Relaxed structures from a DFT study of gaseous TeBr4; name: tellurium tetrabromide

They can include metastable forms and fragments. An ion may have rearranged or come apart. Learned potentials proposed many of the starting structures.

The neutral form of TeBr4 (4 Br and 1 Te atoms, singlet), relaxed in ωB97X-D3(BJ):
5
pbc="F F F"
Te -0.513 0.386 0.034
Br -1.538 -0.899 -1.961
Br -0.1 -1.741 1.14
Br 1.542 0.663 -1.238
Br 0.609 1.591 2.026

The cation of TeBr4 (4 Br and 1 Te atoms, charge +1, doublet), relaxed in ωB97X-D3(BJ):
5
pbc="F F F"
Te -0.282 0.214 0.016
Br -1.804 -0.6 -1.814
Br 0.107 -1.864 1.144
Br 1.742 0.449 -1.245
Br 0.237 1.802 1.9

The anion of TeBr4 (4 Br and 1 Te atoms, charge -1, doublet), relaxed in ωB97X-D3(BJ):
5
pbc="F F F"
Te -0.168 0.278 -0.082
Br -1.107 -1.341 -1.921
Br -1.878 -0.769 1.614
Br 1.961 0.632 -1.577
Br 1.193 1.199 1.965
